Relaxed structures from a DFT study of the etch step (*O)3SnF + HCl(g) → (*O)2SnClF···*OH (HCl adding across the Sn-O back bond; Sn in place of the reacting Si atom) on α-cristobalite SiO2(101) with 4.9 single silanols per nm²

They can include metastable forms, forms that only their symmetry keeps from distorting, and reference structures, such as a clean host or a free molecule. Many lattices were held, and may come from another functional. Learned potentials proposed many of the starting structures, and made any amorphous part.

A slab (1 Cl, 1 F, 16 H, 63 O, 31 Si and 1 Sn atoms), relaxed in r2SCAN+rVV10 with the first 40 atoms held:
113
Lattice="12.8567 0 0 -2.0524 12.6918 0 0 0 22.5" pbc="T T F"
H 7.08 2.814 6
H 3.353 5.987 6
H -0.375 9.16 6
H 8.755 12.333 6
H 1.73 0.184 6.474
H 10.859 3.357 6.474
H 7.132 6.53 6.474
H 3.405 9.703 6.474
O 5.86 1.102 7.332
O 2.133 4.275 7.332
O 11.262 7.448 7.332
O 7.535 10.621 7.332
Si 6.589 2.542 7.355
Si 2.862 5.715 7.355
Si -0.866 8.888 7.355
Si 8.264 12.061 7.355
Si 2.254 0.295 7.843
O 9.267 0.518 7.774
Si 11.383 3.467 7.843
O 5.539 3.691 7.774
Si 7.656 6.64 7.843
O 1.812 6.864 7.774
Si 3.929 9.813 7.843
O 10.941 10.037 7.774
O 0 2.816 7.898
O 9.129 5.989 7.898
O 5.402 9.162 7.898
O 1.675 12.335 7.898
Si 5.232 0.017 8.345
O 2.383 1.84 8.29
Si 1.505 3.19 8.345
O 11.512 5.013 8.29
Si 10.634 6.363 8.345
O 7.785 8.186 8.29
Si 6.907 9.536 8.345
O 4.058 11.358 8.29
O 7.806 2.577 8.414
O 4.078 5.75 8.414
O 0.351 8.923 8.414
O 9.481 12.096 8.414
Si 9.106 1.721 8.836
Si 1.648 8.063 8.849
Si 10.777 11.237 8.848
O 10.408 2.674 8.869
Si 5.377 4.893 8.853
O 6.681 5.846 8.864
O 2.953 9.018 8.866
O -0.774 12.19 8.865
O 1.551 3.88 9.801
O 10.655 7.027 9.816
O 6.946 10.146 9.839
O 5.265 0.614 9.853
O 8.944 1.132 10.345
O 5.198 4.302 10.346
O 1.426 7.466 10.331
O 10.536 10.672 10.337
O 0.164 2.199 11.208
Si 0.901 3.642 11.25
Si 4.513 0.423 11.273
O 9.131 5.494 11.28
Si 10 6.86 11.278
O 5.527 8.488 11.307
Si 6.298 9.916 11.299
O 1.702 11.682 11.253
O 3.471 1.655 11.47
O -0.155 4.811 11.587
O 9.044 8.11 11.616
O 5.309 11.155 11.602
Si 9.566 1.5 11.774
Si 11.084 10.884 11.844
Si 5.695 4.477 11.879
Si 1.949 7.665 11.85
O 3.423 7.039 12.014
O -0.338 10.172 11.994
O 10.977 0.813 12.09
O 9.663 3.068 12.071
O 7.183 3.867 12.08
O 2.058 9.233 12.222
O -1.555 12.453 12.177
Si 12.546 1.143 12.339
Si 8.699 4.356 12.342
O 5.793 6.034 12.29
Si 1.182 10.584 12.334
O 2.061 3.685 12.377
O 11.179 6.814 12.381
Si 4.954 7.411 12.385
O 7.437 9.976 12.451
O 5.499 0.542 12.558
Si 3.337 2.732 12.681
Si -0.376 5.932 12.743
O 4.662 3.65 12.812
O 0.922 6.894 12.835
Si 8.803 9.179 12.817
O 8.497 0.848 12.895
O 10.035 10.224 12.872
Sn 4.834 12.065 13.242
H 8.685 1.127 13.809
O -0.095 1.786 13.816
O 1.289 11.226 13.828
O 8.858 4.846 13.873
O 5.158 7.968 13.892
F 3.947 10.467 14.005
H 0.821 1.769 14.14
O 2.942 1.967 14.069
H 4.709 8.803 14.106
H 3.367 1.117 14.237
H 9.739 5.099 14.18
O -0.743 5.217 14.156
O 8.686 8.487 14.269
H 2.026 10.871 14.343
H -0.327 4.371 14.357
H 7.858 8.044 14.481
Cl 5.375 12.676 15.427

A slab (1 Cl, 1 F, 16 H, 63 O, 31 Si and 1 Sn atoms), relaxed in r2SCAN+rVV10 with the first 40 atoms held:
113
Lattice="12.8567 0 0 -2.0524 12.6918 0 0 0 22.5" pbc="T T F"
H 7.08 2.814 6
H 3.353 5.987 6
H -0.375 9.16 6
H 8.755 12.333 6
H 1.73 0.184 6.474
H 10.859 3.357 6.474
H 7.132 6.53 6.474
H 3.405 9.703 6.474
O 5.86 1.102 7.332
O 2.133 4.275 7.332
O 11.262 7.448 7.332
O 7.535 10.621 7.332
Si 6.589 2.542 7.355
Si 2.862 5.715 7.355
Si -0.866 8.888 7.355
Si 8.264 12.061 7.355
Si 2.254 0.295 7.843
O 9.267 0.518 7.774
Si 11.383 3.467 7.843
O 5.539 3.691 7.774
Si 7.656 6.64 7.843
O 1.812 6.864 7.774
Si 3.929 9.813 7.843
O 10.941 10.037 7.774
O 0 2.816 7.898
O 9.129 5.989 7.898
O 5.402 9.162 7.898
O 1.675 12.335 7.898
Si 5.232 0.017 8.345
O 2.383 1.84 8.29
Si 1.505 3.19 8.345
O 11.512 5.013 8.29
Si 10.634 6.363 8.345
O 7.785 8.186 8.29
Si 6.907 9.536 8.345
O 4.058 11.358 8.29
O 7.806 2.577 8.414
O 4.078 5.75 8.414
O 0.351 8.923 8.414
O 9.481 12.096 8.414
Si 9.106 1.718 8.855
O 10.408 2.674 8.865
Si 5.379 4.892 8.854
O 6.68 5.849 8.863
Si 1.65 8.064 8.85
O 2.954 9.02 8.867
Si 10.779 11.238 8.852
O -0.774 12.191 8.864
O 5.238 0.619 9.848
O 1.545 3.885 9.8
O 10.659 7.033 9.812
O 6.917 10.157 9.832
O 1.455 7.47 10.339
O 10.562 10.671 10.348
O 8.926 1.149 10.365
O 5.204 4.309 10.351
Si 4.434 0.467 11.242
O 0.163 2.209 11.215
Si 0.881 3.657 11.246
O 9.086 5.491 11.223
Si 9.962 6.851 11.25
O 5.584 8.371 11.244
Si 6.228 9.86 11.257
O 1.608 11.736 11.257
O 3.4 1.701 11.425
O -0.175 4.837 11.564
O 9.001 8.107 11.569
O 5.068 10.942 11.559
Si 9.511 1.485 11.848
Si 5.686 4.455 11.892
Si 1.922 7.702 11.873
Si 11.056 10.894 11.875
O 10.961 0.821 12.061
O 9.663 3.078 12.067
O 7.178 3.875 12.113
O 3.395 7.086 12.119
O -0.369 10.188 12.102
O 2.039 9.277 12.207
O -1.592 12.46 12.213
Si 12.508 1.16 12.344
Si 8.707 4.357 12.322
O 5.752 6.003 12.344
O 2.034 3.726 12.385
O 11.115 6.81 12.385
Si 4.951 7.396 12.378
O 7.368 10.015 12.402
Si 1.166 10.627 12.36
O 5.446 0.619 12.501
Si 3.293 2.747 12.67
Si -0.415 5.945 12.726
Si 8.719 9.184 12.749
O 4.643 3.626 12.807
O 0.86 6.937 12.825
O 9.964 10.21 12.858
Sn 5.001 12.326 12.904
O 8.523 0.866 12.966
O -0.127 1.824 13.813
O 8.938 4.961 13.815
O 5.104 8.109 13.844
O 1.43 11.301 13.814
O 2.904 1.955 14.041
H 0.785 1.781 14.144
H 9.849 4.927 14.142
O -0.774 5.21 14.134
O 8.362 8.43 14.145
H 3.37 1.131 14.23
H 6 8.263 14.179
H -0.345 4.367 14.323
H 8.803 7.598 14.347
H 1.771 10.706 14.503
F 4.83 11.54 14.625
H 3.758 8.668 14.876
Cl 2.713 8.912 15.628

A slab (1 Cl, 1 F, 16 H, 63 O, 31 Si and 1 Sn atoms), relaxed in r2SCAN+rVV10 with the first 40 atoms held:
113
Lattice="12.8567 0 0 -2.0524 12.6918 0 0 0 22.5" pbc="T T F"
H 7.08 2.814 6
H 3.353 5.987 6
H -0.375 9.16 6
H 8.755 12.333 6
H 1.73 0.184 6.474
H 10.859 3.357 6.474
H 7.132 6.53 6.474
H 3.405 9.703 6.474
O 5.86 1.102 7.332
O 2.133 4.275 7.332
O 11.262 7.448 7.332
O 7.535 10.621 7.332
Si 6.589 2.542 7.355
Si 2.862 5.715 7.355
Si -0.866 8.888 7.355
Si 8.264 12.061 7.355
Si 2.254 0.295 7.843
O 9.267 0.518 7.774
Si 11.383 3.467 7.843
O 5.539 3.691 7.774
Si 7.656 6.64 7.843
O 1.812 6.864 7.774
Si 3.929 9.813 7.843
O 10.941 10.037 7.774
O 0 2.816 7.898
O 9.129 5.989 7.898
O 5.402 9.162 7.898
O 1.675 12.335 7.898
Si 5.232 0.017 8.345
O 2.383 1.84 8.29
Si 1.505 3.19 8.345
O 11.512 5.013 8.29
Si 10.634 6.363 8.345
O 7.785 8.186 8.29
Si 6.907 9.536 8.345
O 4.058 11.358 8.29
O 7.806 2.577 8.414
O 4.078 5.75 8.414
O 0.351 8.923 8.414
O 9.481 12.096 8.414
Si 10.778 11.239 8.85
Si 9.106 1.717 8.855
O 10.409 2.674 8.865
Si 5.378 4.892 8.852
O 6.681 5.846 8.865
Si 1.649 8.065 8.851
O 2.953 9.02 8.868
O -0.773 12.191 8.865
O 5.247 0.621 9.843
O 1.562 3.892 9.796
O 10.667 7.028 9.814
O 6.898 10.153 9.837
O 5.203 4.295 10.349
O 1.439 7.487 10.345
O 10.559 10.671 10.345
O 8.929 1.148 10.363
Si 4.459 0.433 11.236
O 0.241 2.18 11.212
Si 0.924 3.643 11.248
O 9.12 5.459 11.22
O 1.641 11.696 11.239
Si 9.981 6.829 11.254
O 5.582 8.394 11.286
Si 6.234 9.881 11.287
O 3.415 1.663 11.428
O -0.15 4.798 11.586
O 9.015 8.075 11.586
O 5.114 10.99 11.625
Si 9.541 1.451 11.84
Si 5.708 4.456 11.878
Si 1.937 7.68 11.873
Si 11.07 10.872 11.867
O 11.01 0.81 12.001
O 9.678 3.045 12.086
O 7.195 3.866 12.111
O 3.405 7.05 12.068
O -0.353 10.154 12.066
O -1.556 12.433 12.225
Si 12.547 1.138 12.327
Si 8.732 4.332 12.323
O 5.753 5.994 12.334
O 2.048 9.247 12.265
Si 1.174 10.601 12.34
O 2.095 3.725 12.373
O 11.141 6.783 12.383
Si 4.947 7.397 12.403
O 7.406 10.005 12.406
O 5.458 0.586 12.497
Si 3.326 2.716 12.662
Si -0.395 5.918 12.735
O 4.708 3.568 12.817
O 0.882 6.908 12.834
Si 8.742 9.161 12.76
O 9.994 10.183 12.858
O 8.607 0.793 12.972
Sn 5.014 12.343 13.021
O -0.118 1.81 13.8
O 8.948 4.946 13.815
O 1.395 11.327 13.787
O 5.027 8.051 13.878
O 2.95 1.945 14.048
O -0.754 5.189 14.147
H 3.385 1.098 14.214
H 0.786 1.761 14.15
H 5.857 2.584 14.241
H 9.855 4.91 14.153
H 5.89 8.293 14.235
O 8.421 8.42 14.169
H -0.358 4.326 14.316
H 8.796 7.547 14.325
H 1.602 10.766 14.54
F 4.874 11.398 14.665
Cl 6.423 1.834 15.133

A slab (1 Cl, 1 F, 16 H, 63 O, 31 Si and 1 Sn atoms), relaxed in r2SCAN+rVV10 with the first 40 atoms held:
113
Lattice="12.8567 0 0 -2.0524 12.6918 0 0 0 22.5" pbc="T T F"
H 7.08 2.814 6
H 3.353 5.987 6
H -0.375 9.16 6
H 8.755 12.333 6
H 1.73 0.184 6.474
H 10.859 3.357 6.474
H 7.132 6.53 6.474
H 3.405 9.703 6.474
O 5.86 1.102 7.332
O 2.133 4.275 7.332
O 11.262 7.448 7.332
O 7.535 10.621 7.332
Si 6.589 2.542 7.355
Si 2.862 5.715 7.355
Si -0.866 8.888 7.355
Si 8.264 12.061 7.355
Si 2.254 0.295 7.843
O 9.267 0.518 7.774
Si 11.383 3.467 7.843
O 5.539 3.691 7.774
Si 7.656 6.64 7.843
O 1.812 6.864 7.774
Si 3.929 9.813 7.843
O 10.941 10.037 7.774
O 0 2.816 7.898
O 9.129 5.989 7.898
O 5.402 9.162 7.898
O 1.675 12.335 7.898
Si 5.232 0.017 8.345
O 2.383 1.84 8.29
Si 1.505 3.19 8.345
O 11.512 5.013 8.29
Si 10.634 6.363 8.345
O 7.785 8.186 8.29
Si 6.907 9.536 8.345
O 4.058 11.358 8.29
O 7.806 2.577 8.414
O 4.078 5.75 8.414
O 0.351 8.923 8.414
O 9.481 12.096 8.414
Si 10.778 11.239 8.847
Si 9.105 1.716 8.855
O 10.408 2.673 8.865
Si 5.377 4.892 8.855
O 6.681 5.845 8.866
Si 1.65 8.066 8.851
O 2.954 9.02 8.867
O -0.772 12.191 8.865
O 5.254 0.622 9.843
O 1.57 3.893 9.795
O 10.639 7.017 9.822
O 6.922 10.15 9.835
O 10.557 10.669 10.339
O 8.928 1.133 10.358
O 5.189 4.309 10.356
O 1.44 7.503 10.352
Si 4.471 0.416 11.234
O 0.237 2.182 11.197
Si 0.93 3.641 11.246
O 1.67 11.671 11.232
O 9.135 5.458 11.292
Si 9.986 6.835 11.286
O 5.589 8.371 11.256
Si 6.253 9.854 11.272
O 3.419 1.633 11.439
O -0.136 4.798 11.59
O 9.025 8.083 11.63
O 5.111 10.95 11.592
Si 9.545 1.429 11.834
Si 5.702 4.438 11.886
Si 1.945 7.681 11.88
Si 11.076 10.879 11.854
O 11.017 0.794 11.988
O -0.352 10.143 12.043
O 9.667 3.02 12.084
O 7.187 3.835 12.081
O 3.421 7.063 12.06
O -1.531 12.44 12.2
Si 12.553 1.135 12.31
O 2.052 9.246 12.302
Si 1.168 10.597 12.334
O 2.101 3.704 12.372
Si 8.717 4.303 12.351
O 5.742 5.971 12.376
O 11.177 6.797 12.38
Si 4.969 7.388 12.392
O 7.399 9.977 12.412
O 5.476 0.557 12.493
Si 3.328 2.693 12.668
Si -0.378 5.915 12.745
O 4.709 3.538 12.822
O 0.909 6.897 12.844
Si 8.764 9.183 12.8
O 10.003 10.222 12.859
O 8.619 0.745 12.965
Sn 5.027 12.293 12.996
O -0.12 1.806 13.784
O 1.355 11.362 13.77
O 8.837 4.827 13.876
O 5.221 8.011 13.871
H 0.784 1.772 14.136
O 2.952 1.913 14.051
H 4.979 8.925 14.067
H 3.32 1.025 14.162
H 9.717 5.04 14.212
O -0.719 5.185 14.157
H 5.945 2.355 14.294
H -0.41 4.279 14.275
O 8.633 8.518 14.265
H 7.808 8.064 14.468
F 4.885 11.119 14.51
H 1.278 10.831 14.568
Cl 6.454 1.545 15.166

A slab (1 Cl, 1 F, 16 H, 63 O, 31 Si and 1 Sn atoms), relaxed in r2SCAN+rVV10 with the first 40 atoms held:
113
Lattice="12.8567 0 0 -2.0524 12.6918 0 0 0 22.5" pbc="T T F"
H 7.08 2.814 6
H 3.353 5.987 6
H -0.375 9.16 6
H 8.755 12.333 6
H 1.73 0.184 6.474
H 10.859 3.357 6.474
H 7.132 6.53 6.474
H 3.405 9.703 6.474
O 5.86 1.102 7.332
O 2.133 4.275 7.332
O 11.262 7.448 7.332
O 7.535 10.621 7.332
Si 6.589 2.542 7.355
Si 2.862 5.715 7.355
Si -0.866 8.888 7.355
Si 8.264 12.061 7.355
Si 2.254 0.295 7.843
O 9.267 0.518 7.774
Si 11.383 3.467 7.843
O 5.539 3.691 7.774
Si 7.656 6.64 7.843
O 1.812 6.864 7.774
Si 3.929 9.813 7.843
O 10.941 10.037 7.774
O 0 2.816 7.898
O 9.129 5.989 7.898
O 5.402 9.162 7.898
O 1.675 12.335 7.898
Si 5.232 0.017 8.345
O 2.383 1.84 8.29
Si 1.505 3.19 8.345
O 11.512 5.013 8.29
Si 10.634 6.363 8.345
O 7.785 8.186 8.29
Si 6.907 9.536 8.345
O 4.058 11.358 8.29
O 7.806 2.577 8.414
O 4.078 5.75 8.414
O 0.351 8.923 8.414
O 9.481 12.096 8.414
Si 9.106 1.721 8.836
Si 1.648 8.063 8.849
Si 10.777 11.238 8.847
O 10.408 2.673 8.869
Si 5.377 4.893 8.854
O 6.681 5.846 8.864
O 2.954 9.017 8.867
O -0.774 12.19 8.865
O 1.555 3.879 9.8
O 10.657 7.026 9.816
O 6.946 10.143 9.84
O 5.271 0.612 9.855
O 8.941 1.13 10.344
O 5.195 4.305 10.347
O 1.42 7.466 10.33
O 10.533 10.674 10.338
O 0.176 2.185 11.199
Si 0.907 3.631 11.248
Si 4.53 0.411 11.28
O 9.133 5.486 11.27
Si 10.003 6.851 11.277
O 5.541 8.471 11.305
Si 6.305 9.902 11.301
O 1.728 11.665 11.257
O 3.479 1.634 11.481
O -0.156 4.793 11.587
O 9.046 8.098 11.622
O 5.308 11.133 11.612
Si 9.568 1.497 11.771
Si 1.948 7.655 11.849
Si 11.088 10.879 11.843
Si 5.695 4.471 11.881
O 3.424 7.029 11.997
O -0.332 10.17 11.978
O 10.98 0.809 12.082
O 9.667 3.064 12.072
O 7.184 3.862 12.074
O 2.056 9.219 12.235
O -1.553 12.446 12.186
Si 12.548 1.138 12.334
Si 8.7 4.351 12.336
O 5.79 6.025 12.306
Si 1.185 10.575 12.335
O 2.068 3.673 12.374
O 11.181 6.799 12.38
Si 4.95 7.403 12.383
O 7.446 9.968 12.452
O 5.519 0.534 12.564
Si 3.341 2.719 12.685
Si -0.374 5.915 12.742
O 4.665 3.638 12.813
O 0.924 6.875 12.832
Si 8.811 9.171 12.821
O 8.503 0.843 12.894
O 10.044 10.213 12.873
Sn 4.849 12.051 13.25
H 8.718 1.096 13.81
O -0.099 1.796 13.806
O 1.272 11.22 13.829
O 8.857 4.849 13.865
O 5.133 7.972 13.889
F 3.913 10.481 14.014
H 0.815 1.775 14.138
O 2.942 1.959 14.075
H 4.671 8.8 14.098
H 3.346 1.095 14.231
H 9.738 5.099 14.174
O -0.738 5.195 14.155
H -0.347 4.333 14.333
O 8.699 8.485 14.276
H 2.027 10.89 14.334
H 7.88 8.025 14.489
Cl 5.471 12.595 15.431

A slab (1 Cl, 1 F, 16 H, 63 O, 31 Si and 1 Sn atoms), relaxed in r2SCAN+rVV10 with the first 40 atoms held:
113
Lattice="12.8567 0 0 -2.0524 12.6918 0 0 0 22.5" pbc="T T F"
H 7.08 2.814 6
H 3.353 5.987 6
H -0.375 9.16 6
H 8.755 12.333 6
H 1.73 0.184 6.474
H 10.859 3.357 6.474
H 7.132 6.53 6.474
H 3.405 9.703 6.474
O 5.86 1.102 7.332
O 2.133 4.275 7.332
O 11.262 7.448 7.332
O 7.535 10.621 7.332
Si 6.589 2.542 7.355
Si 2.862 5.715 7.355
Si -0.866 8.888 7.355
Si 8.264 12.061 7.355
Si 2.254 0.295 7.843
O 9.267 0.518 7.774
Si 11.383 3.467 7.843
O 5.539 3.691 7.774
Si 7.656 6.64 7.843
O 1.812 6.864 7.774
Si 3.929 9.813 7.843
O 10.941 10.037 7.774
O 0 2.816 7.898
O 9.129 5.989 7.898
O 5.402 9.162 7.898
O 1.675 12.335 7.898
Si 5.232 0.017 8.345
O 2.383 1.84 8.29
Si 1.505 3.19 8.345
O 11.512 5.013 8.29
Si 10.634 6.363 8.345
O 7.785 8.186 8.29
Si 6.907 9.536 8.345
O 4.058 11.358 8.29
O 7.806 2.577 8.414
O 4.078 5.75 8.414
O 0.351 8.923 8.414
O 9.481 12.096 8.414
Si 9.104 1.723 8.838
Si 1.651 8.064 8.847
O 10.409 2.672 8.871
Si 5.377 4.894 8.851
O 6.682 5.846 8.864
O 2.954 9.021 8.865
Si 10.776 11.235 8.852
O -0.775 12.188 8.865
O 1.516 3.867 9.809
O 10.698 7.022 9.811
O 6.945 10.156 9.834
O 5.269 0.616 9.852
O 5.187 4.312 10.346
O 1.456 7.46 10.328
O 10.53 10.662 10.341
O 8.915 1.161 10.354
O 9.154 5.462 11.231
O 1.68 11.702 11.24
Si 4.513 0.432 11.27
O 0.206 2.189 11.299
Si 0.911 3.649 11.287
Si 10.032 6.827 11.258
O 5.556 8.471 11.292
Si 6.303 9.911 11.293
O 3.487 1.672 11.472
O -0.148 4.814 11.639
O 9.051 8.069 11.561
O 5.305 11.133 11.62
Si 9.556 1.486 11.785
Si 1.975 7.683 11.845
Si 5.706 4.471 11.871
Si 11.078 10.847 11.854
O 10.968 0.783 12.029
O 7.199 3.859 12.034
O 3.449 7.058 12.042
O -0.333 10.153 11.984
O 9.654 3.042 12.163
O 2.087 9.259 12.187
O -1.586 12.41 12.213
Si 8.71 4.356 12.32
O 5.821 6.026 12.302
Si 1.183 10.59 12.314
Si 12.522 1.109 12.375
O 2.11 3.725 12.368
O 11.174 6.783 12.393
Si 4.988 7.409 12.386
O 7.458 9.966 12.433
O 5.501 0.529 12.555
Si 3.355 2.744 12.69
O 4.697 3.644 12.823
Si -0.342 5.954 12.789
O 0.936 6.94 12.828
Si 8.794 9.114 12.771
O 8.505 0.804 12.908
O 10.05 10.126 12.878
Sn 4.821 12.049 13.255
H 8.702 1.08 13.82
O 8.972 4.89 13.831
O 1.298 11.226 13.811
O -0.249 1.685 13.882
O 5.234 7.99 13.884
H 8.772 5.81 14.049
F 3.958 10.441 14.027
O 2.957 1.98 14.072
H 4.742 8.798 14.107
H 3.333 1.103 14.216
H 0.631 1.875 14.237
O 8.556 8.289 14.155
O -0.493 5.321 14.265
H 2.008 10.84 14.34
H 7.633 8.264 14.443
H 11.536 4.87 14.463
Cl 5.36 12.667 15.44

A slab (1 Cl, 1 F, 16 H, 63 O, 31 Si and 1 Sn atoms), relaxed in r2SCAN+rVV10 with the first 40 atoms held:
113
Lattice="12.8567 0 0 -2.0524 12.6918 0 0 0 22.5" pbc="T T F"
H 7.08 2.814 6
H 3.353 5.987 6
H -0.375 9.16 6
H 8.755 12.333 6
H 1.73 0.184 6.474
H 10.859 3.357 6.474
H 7.132 6.53 6.474
H 3.405 9.703 6.474
O 5.86 1.102 7.332
O 2.133 4.275 7.332
O 11.262 7.448 7.332
O 7.535 10.621 7.332
Si 6.589 2.542 7.355
Si 2.862 5.715 7.355
Si -0.866 8.888 7.355
Si 8.264 12.061 7.355
Si 2.254 0.295 7.843
O 9.267 0.518 7.774
Si 11.383 3.467 7.843
O 5.539 3.691 7.774
Si 7.656 6.64 7.843
O 1.812 6.864 7.774
Si 3.929 9.813 7.843
O 10.941 10.037 7.774
O 0 2.816 7.898
O 9.129 5.989 7.898
O 5.402 9.162 7.898
O 1.675 12.335 7.898
Si 5.232 0.017 8.345
O 2.383 1.84 8.29
Si 1.505 3.19 8.345
O 11.512 5.013 8.29
Si 10.634 6.363 8.345
O 7.785 8.186 8.29
Si 6.907 9.536 8.345
O 4.058 11.358 8.29
O 7.806 2.577 8.414
O 4.078 5.75 8.414
O 0.351 8.923 8.414
O 9.481 12.096 8.414
Si 9.104 1.723 8.838
Si 1.651 8.064 8.847
O 10.409 2.673 8.872
Si 5.377 4.894 8.851
O 6.682 5.846 8.864
O 2.953 9.021 8.865
Si 10.776 11.235 8.852
O -0.775 12.189 8.866
O 1.517 3.866 9.81
O 10.695 7.021 9.812
O 6.943 10.157 9.834
O 5.269 0.617 9.851
O 5.187 4.31 10.344
O 1.457 7.46 10.328
O 10.533 10.661 10.342
O 8.918 1.159 10.354
O 9.156 5.459 11.234
O 1.679 11.7 11.237
Si 4.51 0.431 11.267
O 0.206 2.186 11.294
Si 0.911 3.646 11.287
Si 10.032 6.825 11.26
O 5.556 8.473 11.294
Si 6.303 9.913 11.294
O 3.484 1.671 11.469
O -0.149 4.81 11.641
O 9.051 8.066 11.565
O 5.306 11.135 11.624
Si 9.558 1.481 11.786
Si 1.977 7.682 11.844
Si 5.707 4.469 11.869
Si 11.081 10.845 11.854
O 10.972 0.779 12.028
O 7.199 3.856 12.033
O 3.451 7.055 12.04
O -0.329 10.151 11.987
O 9.654 3.037 12.164
O 2.092 9.257 12.187
O -1.582 12.408 12.213
Si 8.71 4.351 12.321
O 5.824 6.025 12.297
Si 1.187 10.588 12.314
Si 12.526 1.107 12.374
O 2.108 3.72 12.371
O 11.177 6.782 12.393
Si 4.989 7.406 12.385
O 7.461 9.967 12.432
O 5.499 0.531 12.551
Si 3.355 2.741 12.69
O 4.696 3.643 12.82
Si -0.34 5.952 12.79
O 0.938 6.939 12.828
Si 8.796 9.115 12.773
O 8.51 0.797 12.909
O 10.053 10.125 12.878
Sn 4.817 12.053 13.257
H 8.694 1.09 13.82
O 8.971 4.881 13.833
O 1.309 11.226 13.809
O -0.244 1.686 13.879
O 5.236 7.982 13.885
F 3.978 10.435 14.034
O 2.964 1.977 14.072
H 8.762 5.797 14.056
H 4.752 8.795 14.108
H 3.347 1.104 14.221
H 0.636 1.879 14.231
O 8.557 8.297 14.16
O -0.489 5.323 14.267
H 2.006 10.827 14.345
H 7.634 8.269 14.445
H 11.542 4.868 14.465
Cl 7.369 0.019 15.439

A slab (1 Cl, 1 F, 16 H, 63 O, 31 Si and 1 Sn atoms), relaxed in r2SCAN+rVV10 with the first 40 atoms held:
113
Lattice="12.8567 0 0 -2.0524 12.6918 0 0 0 22.5" pbc="T T F"
H 7.08 2.814 6
H 3.353 5.987 6
H -0.375 9.16 6
H 8.755 12.333 6
H 1.73 0.184 6.474
H 10.859 3.357 6.474
H 7.132 6.53 6.474
H 3.405 9.703 6.474
O 5.86 1.102 7.332
O 2.133 4.275 7.332
O 11.262 7.448 7.332
O 7.535 10.621 7.332
Si 6.589 2.542 7.355
Si 2.862 5.715 7.355
Si -0.866 8.888 7.355
Si 8.264 12.061 7.355
Si 2.254 0.294 7.843
O 9.266 0.518 7.774
Si 11.383 3.467 7.843
O 5.539 3.691 7.774
Si 7.656 6.64 7.843
O 1.812 6.864 7.774
Si 3.929 9.813 7.843
O 10.942 10.037 7.774
O 0 2.816 7.898
O 9.129 5.989 7.898
O 5.402 9.162 7.898
O 1.675 12.335 7.898
Si 5.232 0.017 8.345
O 2.383 1.84 8.29
Si 1.505 3.19 8.345
O 11.512 5.013 8.29
Si 10.634 6.363 8.345
O 7.785 8.186 8.29
Si 6.907 9.536 8.345
O 4.058 11.358 8.29
O 7.806 2.577 8.414
O 4.078 5.75 8.414
O 0.351 8.923 8.414
O 9.48 12.096 8.414
Si 5.378 4.893 8.848
Si 10.78 11.238 8.849
Si 9.103 1.714 8.859
O 10.407 2.666 8.869
O 6.675 5.856 8.863
Si 1.65 8.064 8.852
O 2.954 9.024 8.866
O -0.772 12.191 8.864
O 5.278 0.616 9.847
O 1.56 3.898 9.792
O 10.635 7.039 9.811
O 6.927 10.164 9.833
O 5.205 4.286 10.329
O 1.457 7.488 10.347
O 10.568 10.665 10.341
O 8.896 1.084 10.354
H 5.575 12.04 10.793
O 0.178 2.225 11.187
Si 0.9 3.669 11.241
Si 4.512 0.492 11.271
O 9.136 5.488 11.277
Si 9.979 6.865 11.276
Si 6.3 9.984 11.303
O 1.69 11.755 11.283
O 5.387 8.669 11.401
O 3.493 1.74 11.457
O 5.37 11.375 11.477
O -0.147 4.854 11.563
O 9.01 8.115 11.616
Si 9.509 1.431 11.846
Si 5.706 4.533 11.851
Si 1.947 7.704 11.877
Si -1.758 10.906 11.852
O 10.988 0.803 11.981
O 9.627 3.03 12.007
O 7.173 3.911 12.096
O 5.809 6.12 12.149
O 3.413 7.077 12.104
O -0.32 10.201 12.052
O 2.073 9.279 12.234
O -1.546 12.476 12.165
Si 12.523 1.159 12.298
Si 8.716 4.329 12.335
Si 1.206 10.638 12.35
O 2.046 3.723 12.382
O 11.168 6.847 12.37
Si 4.952 7.458 12.418
O 7.444 10.04 12.422
O 5.546 0.632 12.49
Si 3.351 2.812 12.681
Si -0.389 5.96 12.729
O 4.651 3.767 12.807
O 0.892 6.947 12.842
Si 8.795 9.206 12.805
O 10.039 10.233 12.863
O 8.606 0.77 12.99
Sn 4.953 12.476 13.429
O -0.14 1.809 13.778
O 1.436 11.327 13.809
O 8.909 4.832 13.858
O 5.273 7.895 13.941
F 4.885 10.587 13.89
H 0.758 1.754 14.139
O 3.002 2.057 14.08
O -0.753 5.225 14.133
H 9.807 5.004 14.171
H 5.09 8.82 14.167
H -0.362 4.362 14.309
O 8.65 8.537 14.262
H 3.62 1.386 14.394
H 7.865 8.007 14.44
H 1.386 10.769 14.589
Cl 6.561 0.514 15.574
